Relaxed surfaces of VMg3O4 (I4/mmm)

Miller indices refer to the conventional cell with roughly a = 4.2 Å, c = 8.4 Å. A slab's termination, or an adsorbate's site, needn't be the most stable one. Unless it was free, the lattice is the bulk crystal's, which may come from another functional.

A (001) slab (18 Mg, 24 O and 6 V atoms), relaxed in r2SCAN+U with the first 16 atoms held:
48
Lattice="6.0026 0 0 0 6.0039 0 0 0 25.1972" pbc="T T F"
O 3.001 0 11.516
O 0 3.002 11.516
O 0 0 11.611
Mg 1.501 1.501 11.563
Mg 4.502 1.501 11.563
O 3.001 3.002 11.611
Mg 1.501 4.503 11.563
Mg 4.502 4.503 11.563
Mg 0 0 13.681
V 3.001 0 13.681
O 1.501 1.501 13.681
O 4.502 1.501 13.681
V 0 3.002 13.681
Mg 3.001 3.002 13.681
O 1.501 4.503 13.681
O 4.502 4.503 13.681
O 0 0 7.259
O 3.001 0 7.345
O 0 3.002 7.345
O 3.001 3.002 7.259
Mg 1.501 1.501 7.363
Mg 4.502 1.501 7.363
Mg 1.501 4.503 7.363
Mg 4.502 4.503 7.363
V 0 0 9.441
Mg 3.001 0 9.44
Mg 0 3.002 9.44
V 3.001 3.002 9.441
O 1.501 1.501 9.451
O 4.502 1.501 9.451
O 1.501 4.503 9.451
O 4.502 4.503 9.451
O 0 0 15.766
O 3.001 0 15.83
Mg 1.501 1.501 15.802
Mg 4.502 1.501 15.802
O 0 3.002 15.83
O 3.001 3.002 15.766
Mg 1.501 4.503 15.802
Mg 4.502 4.503 15.802
V 0 0 17.911
Mg 3.001 0 17.874
O 1.501 1.501 17.91
O 4.502 1.501 17.91
Mg 0 3.002 17.874
V 3.001 3.002 17.911
O 1.501 4.503 17.91
O 4.502 4.503 17.91
